Relaxed structures from a DFT study of gaseous Cr(acac)3; name: tris(acetylacetonato)chromium

They can include metastable forms and fragments. An ion may have rearranged or come apart. Learned potentials proposed many of the starting structures.

The neutral form of Cr(acac)3 (15 C, 1 Cr, 21 H and 6 O atoms, quartet), relaxed in ωB97X-D3(BJ):
43
pbc="F F F"
Cr 0.002 0.026 0.021
C -3.689 -1.006 1.901
C -2.515 -0.152 1.49
O -1.642 -0.744 0.782
C -2.456 1.192 1.896
C -1.406 2.066 1.564
C -1.431 3.49 2.064
O -0.395 1.764 0.856
H -3.316 -1.885 2.449
H -4.192 -1.376 0.994
H -4.41 -0.462 2.524
H -3.27 1.579 2.508
H -0.53 3.667 2.672
H -1.382 4.172 1.202
H -2.325 3.713 2.66
C 1.188 -3.871 -1.257
C 1.061 -2.669 -0.354
O 0.405 -1.697 -0.842
C 1.651 -2.692 0.922
C 1.583 -1.626 1.837
C 2.259 -1.751 3.181
O 0.986 -0.523 1.637
H 0.179 -4.24 -1.498
H 1.776 -4.68 -0.805
H 1.655 -3.559 -2.203
H 2.193 -3.589 1.22
H 2.752 -2.722 3.318
H 3.001 -0.944 3.28
H 1.508 -1.603 3.972
C 3.228 1.737 -2.191
C 1.82 1.291 -1.881
O 1.664 0.764 -0.736
C 0.804 1.48 -2.835
C -0.54 1.121 -2.63
C -1.557 1.381 -3.715
O -1.004 0.581 -1.578
H 3.54 2.474 -1.435
H 3.903 0.872 -2.101
H 3.322 2.176 -3.193
H 1.072 1.943 -3.784
H -2.358 2.016 -3.308
H -2.014 0.423 -4.007
H -1.118 1.863 -4.598

The cation of Cr(acac)3 (15 C, 1 Cr, 21 H and 6 O atoms, charge +1, triplet), relaxed in ωB97X-D3(BJ):
43
pbc="F F F"
Cr 0.053 -0.045 0.264
C -4.041 -0.75 1.584
C -2.73 -0.065 1.346
O -1.726 -0.721 1.045
C -2.681 1.391 1.503
C -1.45 2.185 1.578
C -1.556 3.592 2.081
O -0.353 1.717 1.254
H -3.92 -1.836 1.495
H -4.772 -0.394 0.84
H -4.434 -0.492 2.581
H -3.627 1.911 1.684
H -0.562 4.055 2.117
H -2.214 4.17 1.411
H -2.015 3.606 3.083
C 1.352 -3.658 -1.419
C 1.211 -2.571 -0.392
O 0.315 -1.689 -0.661
C 2.001 -2.572 0.765
C 1.838 -1.663 1.824
C 2.645 -1.804 3.082
O 1.006 -0.689 1.813
H 0.387 -4.177 -1.523
H 2.132 -4.383 -1.156
H 1.583 -3.201 -2.393
H 2.732 -3.37 0.884
H 3.314 -2.673 3.056
H 3.238 -0.887 3.226
H 1.961 -1.889 3.94
C 3.23 1.368 -2.086
C 1.812 1.047 -1.706
O 1.648 0.69 -0.487
C 0.777 1.164 -2.649
C -0.582 1.008 -2.345
C -1.63 1.252 -3.394
O -1.031 0.673 -1.189
H 3.6 2.173 -1.432
H 3.857 0.483 -1.897
H 3.325 1.672 -3.135
H 1.042 1.464 -3.662
H -2.355 1.991 -3.02
H -2.178 0.313 -3.569
H -1.201 1.605 -4.341

The anion of Cr(acac)3 (15 C, 1 Cr, 21 H and 6 O atoms, charge -1, quintet), relaxed in ωB97X-D3(BJ):
43
pbc="F F F"
Cr 0.048 0.392 -0.451
C -2.019 -2.911 1.359
C -1.753 -1.439 1.085
O -1.185 -1.199 -0.019
C -2.131 -0.493 2.054
C -1.988 0.921 1.914
C -2.399 1.788 3.102
O -1.551 1.518 0.911
H -1.048 -3.429 1.407
H -2.582 -3.337 0.514
H -2.574 -3.081 2.294
H -2.577 -0.868 2.978
H -1.485 2.221 3.541
H -3.023 2.622 2.744
H -2.939 1.228 3.881
C 1.554 -1.11 3.281
C 1.473 -1.029 1.765
O 1.064 0.08 1.313
C 1.827 -2.16 1.008
C 1.842 -2.215 -0.419
C 2.195 -3.553 -1.065
O 1.587 -1.271 -1.192
H 2.165 -0.272 3.652
H 1.977 -2.061 3.639
H 0.536 -0.984 3.684
H 2.121 -3.059 1.554
H 2.576 -4.295 -0.346
H 1.286 -3.952 -1.542
H 2.941 -3.387 -1.858
C -1.612 1.579 -4.295
C -0.704 1.606 -3.077
O -0.929 0.716 -2.216
C 0.298 2.599 -2.999
C 1.202 2.724 -1.921
C 2.235 3.838 -1.959
O 1.242 1.986 -0.902
H -1.52 0.597 -4.783
H -2.656 1.684 -3.961
H -1.378 2.372 -5.02
H 0.379 3.312 -3.822
H 3.24 3.391 -1.898
H 2.103 4.474 -1.07
H 2.163 4.456 -2.865
